Relaxed structures from a DFT study of the aqueous equilibrium [Cd(H2O)7]²⁺ + C2H4NO2⁻ ⇌ [Cd(C2H4NO2)(H2O)4]⁺ + 3 H2O; ligand, in any protonation state: glycinate

They can include metastable forms and fragments. Learned potentials proposed many of the starting structures.

A dissolved species (2 C, 1 Cd, 14 H, 1 N and 7 O atoms, charge +1, singlet), relaxed in B3LYP-D4 in a continuum of water:
25
pbc="F F F"
Cd 0.014 0.98 0.51
N 0.643 -2.615 -0.165
C 0.176 -2.401 -1.553
C -0.694 -1.146 -1.655
O -1.232 -0.725 -0.584
O -0.798 -0.602 -2.778
H -0.145 -2.794 0.468
H 1.271 -3.424 -0.112
H 1.054 -2.294 -2.203
H -0.403 -3.273 -1.892
O 1.717 -0.384 0.652
O 0.109 1.883 -1.714
O -1.909 2.336 0.599
O 1.097 2.91 1.359
O -0.84 0.253 2.627
H 1.769 2.684 2.023
H 1.02 2.037 -2.011
H 2.43 -0.09 0.066
H -2.395 2.307 -0.242
H -0.169 -0.266 3.1
H -1.586 -0.358 2.511
H -0.231 1.163 -2.291
H -2.544 2.029 1.266
H 0.477 3.5 1.818
H 1.17 -1.71 0.201

A dissolved species (2 C, 1 Cd, 10 H, 1 N and 5 O atoms, charge +1, singlet), relaxed in B3LYP-D4 in a continuum of water:
19
pbc="F F F"
Cd -0.382 -0.416 -0.229
N 1.616 0.657 0.035
C 1.633 1.325 1.346
C 0.717 0.677 2.397
O 0.911 0.988 3.589
O -0.214 -0.104 2.003
H 1.805 1.324 -0.716
H 2.348 -0.056 -0.018
H 2.65 1.382 1.762
H 1.269 2.357 1.22
O -1.532 1.051 -1.604
O -2.329 -1.622 0.142
O 0.234 -2.191 -1.575
H -2.288 0.641 -2.056
H -0.977 1.417 -2.313
H -2.82 -1.3 0.916
H -2.957 -1.57 -0.597
H 0.837 -1.937 -2.292
H -0.519 -2.622 -2.013

A dissolved species (2 C, 1 Cd, 8 H, 1 N and 4 O atoms, charge +1, singlet), relaxed in B3LYP-D4 in a continuum of water:
16
pbc="F F F"
Cd -0.71 -0.465 -0.129
N 1.334 0.319 -0.619
C 1.708 1.311 0.407
C 0.992 1.139 1.756
O -0.082 0.442 1.802
O 1.477 1.731 2.737
H 1.389 0.723 -1.556
H 1.977 -0.477 -0.605
H 2.793 1.308 0.588
H 1.434 2.313 0.042
O -2.656 0.24 -1.016
O -1.417 -2.597 0.024
H -0.769 -3.188 0.444
H -3.298 -0.476 -1.156
H -2.559 0.676 -1.88
H -1.612 -2.999 -0.84

A dissolved species (2 C, 1 Cd, 14 H, 1 N and 7 O atoms, charge +1, singlet), relaxed in B3LYP-D4 in a continuum of water:
25
pbc="F F F"
Cd -0.175 0.799 0.658
N 1.145 -2.358 -0.817
C 0.512 -1.985 -2.102
C -0.612 -0.97 -1.887
O -1.11 -0.895 -0.721
O -0.948 -0.261 -2.863
H 1.496 -1.445 -0.297
H 0.479 -2.837 -0.201
H 1.279 -1.553 -2.756
H 0.103 -2.882 -2.592
O 1.79 -0.072 0.256
O -0.498 2.109 -1.333
O -2.379 1.488 1.11
O 0.542 2.747 1.808
O -0.57 -0.413 2.686
H 1.422 2.629 2.203
H 0.331 2.51 -1.638
H 2.309 -0.114 1.073
H -2.693 2.103 0.428
H 0.19 -0.981 2.895
H -1.317 -1.026 2.588
H -0.736 1.455 -2.028
H -2.458 1.977 1.946
H -0.039 2.968 2.555
H 1.936 -2.993 -0.97

A dissolved species (2 C, 1 Cd, 12 H, 1 N and 6 O atoms, charge +1, singlet), relaxed in B3LYP-D4 in a continuum of water:
22
pbc="F F F"
Cd -0.503 0.034 0.953
N 1.314 0.181 -3.737
C 1.979 0.37 -2.455
C 1.052 0.258 -1.259
O 1.528 0.531 -0.112
O -0.147 -0.12 -1.396
H 1.99 0.308 -4.491
H 0.964 -0.775 -3.82
H 2.805 -0.343 -2.258
H 2.432 1.374 -2.419
O -0.084 0.305 3.22
O -2.768 -0.481 1.012
O -1.17 2.29 0.914
O 0.104 -2.217 1.311
H -0.066 -0.538 3.704
H -0.755 0.844 3.671
H -2.995 -1.205 0.405
H -3.051 -0.79 1.889
H -1.881 2.485 1.547
H -0.443 2.885 1.16
H -0.619 -2.742 1.693
H 0.316 -2.656 0.471

A dissolved species (2 C, 1 Cd, 12 H, 1 N and 6 O atoms, charge +1, singlet), relaxed in B3LYP-D4 in a continuum of water:
22
pbc="F F F"
Cd -0.143 0.887 -0.584
N 0.93 -2.952 2.48
C -0.333 -2.545 1.88
C -0.227 -1.306 1.01
O -1.306 -0.803 0.561
O 0.898 -0.808 0.719
H 1.591 -3.245 1.758
H 0.775 -3.766 3.076
H -1.063 -2.32 2.673
H -0.806 -3.317 1.24
O -1.784 2.104 -1.687
O -0.407 2.354 1.237
O 0.01 -0.361 -2.576
O 1.741 2.134 -1.127
H 0.474 0.121 -3.281
H -0.153 3.268 1.026
H 1.593 2.723 -1.886
H -1.688 3.064 -1.569
H 2.49 1.571 -1.387
H -1.784 1.963 -2.648
H -1.332 2.41 1.529
H 0.524 -1.175 -2.448

A dissolved species (2 C, 1 Cd, 12 H, 1 N and 6 O atoms, charge +1, singlet), relaxed in B3LYP-D4 in a continuum of water:
22
pbc="F F F"
Cd 0.176 -0.197 -0.546
N 0.438 1.238 1.233
C -0.707 1.08 2.141
C -2.013 0.668 1.441
O -3.075 0.837 2.078
O -1.946 0.145 0.281
H 0.47 2.188 0.856
H 1.318 1.093 1.732
H -0.9 1.993 2.725
H -0.478 0.274 2.857
O -0.724 -1.644 -2.164
O 0.603 -2.12 0.827
O 2.33 -0.635 -1.392
O 0.085 1.389 -2.326
H -0.039 -2.001 -2.753
H -1.142 -2.424 -1.764
H 0.319 -2.945 0.403
H 0.083 -2.067 1.645
H 2.987 -0.762 -0.688
H 2.668 0.103 -1.924
H -0.829 1.52 -2.628
H 0.378 2.269 -2.037

A dissolved species (2 C, 1 Cd, 14 H, 1 N and 7 O atoms, charge +1, singlet), relaxed in B3LYP-D4 in a continuum of water:
25
pbc="F F F"
Cd 0.178 -0.718 0.351
N 1.025 1.024 -0.888
C 0.194 1.81 -1.82
C -0.968 2.586 -1.182
O -1.479 2.16 -0.095
O -1.384 3.58 -1.816
H 1.789 0.602 -1.423
H 1.478 1.654 -0.22
H 0.81 2.528 -2.382
H -0.255 1.12 -2.553
O 2.329 -1.195 1.241
O -2.053 -0.484 -0.4
O -0.442 0.873 2.031
O 0.581 -2.406 -1.253
O -0.505 -2.404 1.84
H 2.276 -1.592 2.126
H 2.875 -0.4 1.355
H -2.69 -0.837 0.241
H -2.089 0.499 -0.303
H 0.335 1.292 2.433
H -0.788 1.525 1.368
H -0.239 -2.825 -1.561
H 1.119 -3.133 -0.899
H -0.89 -3.164 1.373
H -1.206 -2.095 2.438

A dissolved species (2 C, 1 Cd, 12 H, 1 N and 6 O atoms, charge +1, singlet), relaxed in B3LYP-D4 in a continuum of water:
22
pbc="F F F"
Cd 0.562 -0.038 -0.191
N -1.373 -0.477 0.978
C -2.388 0.517 0.6
C -1.81 1.884 0.196
O -2.598 2.853 0.189
O -0.584 1.953 -0.147
H -1.724 -1.425 0.83
H -1.148 -0.401 1.972
H -2.933 0.144 -0.282
H -3.128 0.677 1.399
O 1.647 -2.132 -0.171
O -0.335 -0.668 -2.324
O 2.302 0.853 -1.48
O 1.961 0.601 1.644
H 2.109 -0.136 2.259
H -1.235 -0.32 -2.434
H 2.61 -2.043 -0.072
H 3.156 0.822 -1.019
H 2.44 0.361 -2.305
H -0.431 -1.632 -2.401
H 1.532 1.289 2.179
H 1.368 -2.681 0.58

A dissolved species (2 C, 1 Cd, 14 H, 1 N and 7 O atoms, charge +1, singlet), relaxed in B3LYP-D4 in a continuum of water:
25
pbc="F F F"
Cd 0.628 -0.195 0.375
N -1.584 -0.628 -0.085
C -2.072 -0.15 -1.397
C -1.821 1.357 -1.548
O -1.246 1.755 -2.598
O -2.169 2.097 -0.584
H -1.745 -1.635 -0.006
H -2.132 -0.194 0.663
H -1.548 -0.699 -2.189
H -3.155 -0.332 -1.505
O 1.226 0.607 -1.791
O 2.876 0.252 0.88
O 1.45 -2.341 -0.185
O 0.131 2.064 0.957
O 0.505 -0.819 2.672
H -0.737 2.251 0.527
H 3.011 0.371 1.834
H 1.52 -0.12 -2.361
H -0.312 -0.498 3.087
H 2.257 -2.556 0.311
H 0.481 -1.783 2.786
H 3.18 1.082 0.477
H 0.825 -3.054 0.026
H 0.455 1.007 -2.254
H -0.024 2.161 1.91

A dissolved species with 12 outer waters (2 C, 1 Cd, 36 H, 1 N and 18 O atoms, charge +1, singlet), relaxed in B3LYP-D4 in a continuum of water:
58
pbc="F F F"
Cd 0.091 -0.046 -0.026
N -0.906 -0.472 2
C -2.159 0.28 2.112
C -2.149 1.623 1.376
O -3.108 2.399 1.579
O -1.182 1.868 0.58
H -1.062 -1.474 2.158
H -0.234 -0.167 2.707
H -2.972 -0.311 1.662
H -2.442 0.471 3.16
O 1.136 -2.065 -0.615
O -1.829 -0.625 -1.32
O 0.97 0.907 -1.976
O 2.114 0.756 0.952
H 2.189 0.299 1.831
H -1.804 -0.03 -2.103
H 1.905 -1.826 -1.189
H 1.646 0.276 -2.318
H 0.237 0.964 -2.633
H -1.666 -1.535 -1.657
H 1.899 1.708 1.132
H 1.47 -2.49 0.216
O -2.236 -4.621 0.187
H -2.034 -5.565 0.097
H -1.799 -4.188 -0.587
O -1.414 1.317 -3.238
H -1.578 2.172 -2.761
H -1.689 1.45 -4.157
O -3.704 4.461 -0.147
H -3.463 3.757 0.509
H -3.54 5.298 0.313
O -1.524 3.451 -1.581
H -2.305 3.987 -1.319
H -1.388 2.885 -0.778
O -1.005 -3.461 2.313
H -1.281 -3.91 3.126
H -1.467 -3.932 1.571
O 2.955 -0.952 -2.292
H 3.439 -1.334 -3.04
H 3.623 -0.485 -1.723
O 1.291 3.686 -1.617
H 1.358 2.721 -1.787
H 0.326 3.845 -1.688
O 2.178 -0.734 3.2
H 2.038 -1.621 2.787
H 3.029 -0.794 3.659
O 1.619 -3.06 1.849
H 2.144 -3.859 2.007
H 0.678 -3.3 2.066
O 4.416 0.381 -0.467
H 3.615 0.588 0.078
H 4.754 1.242 -0.759
O -1.007 -3.211 -1.807
H -0.823 -3.601 -2.674
H -0.134 -2.914 -1.444
O 1.18 3.304 1.146
H 0.275 2.931 1.125
H 1.326 3.556 0.203

A dissolved species with 12 outer waters (2 C, 1 Cd, 38 H, 1 N and 19 O atoms, charge +1, singlet), relaxed in B3LYP-D4 in a continuum of water:
61
pbc="F F F"
Cd -0.71 0.415 0.497
N -2.978 -0.201 0.242
C -3.652 0.573 -0.802
C -2.724 0.911 -1.969
O -3.248 1.281 -3.049
O -1.475 0.829 -1.771
H -3.473 -0.116 1.13
H -2.965 -1.196 0.006
H -3.986 1.533 -0.379
H -4.544 0.065 -1.202
O -0.965 -1.495 2.186
O 0.392 -1.306 -0.66
O 1.238 0.471 2.036
O -1.665 2.048 1.911
O 0.761 2.154 -0.329
H -1.503 -2.151 1.699
H -1.503 -1.088 2.899
H 0.514 -0.995 -1.584
H 1.308 -1.493 -0.328
H 2.007 0.777 1.508
H 1.466 -0.455 2.276
H -1.851 1.563 2.745
H -0.96 2.71 2.108
H 0.575 2.551 -1.219
H 1.666 1.776 -0.37
O 0.495 -0.2 -3.229
H -0.284 0.283 -2.846
H 1.201 0.46 -3.289
O -1.691 -3.055 -0.018
H -1.47 -3.995 -0.09
H -0.898 -2.573 -0.346
O -1.914 0.298 4.058
H -2.542 0.319 4.796
H -1.046 0.605 4.424
O 1.587 -2.249 2.618
H 0.602 -2.16 2.568
H 1.793 -2.515 3.526
O 0.56 1.309 4.571
H 0.897 1.084 3.671
H 1.161 0.861 5.185
O -1.38 2.458 -4.621
H -2.07 1.983 -4.083
H -0.938 1.76 -5.128
O 2.903 -1.85 0.199
H 2.616 -2.199 1.068
H 3.062 -2.612 -0.413
O 0.313 3.427 -2.684
H 1.132 3.692 -3.129
H -0.264 3.057 -3.399
O 3.182 -3.721 -1.754
H 2.526 -3.419 -2.429
H 2.908 -4.621 -1.521
O 1.413 -2.825 -3.685
H 0.644 -3.408 -3.772
H 1.036 -1.93 -3.54
O 3.164 0.862 0.071
H 3.217 -0.123 0.032
H 4.071 1.186 0.171
O 0.454 3.79 1.87
H 0.681 3.276 1.058
H 1.156 3.58 2.504
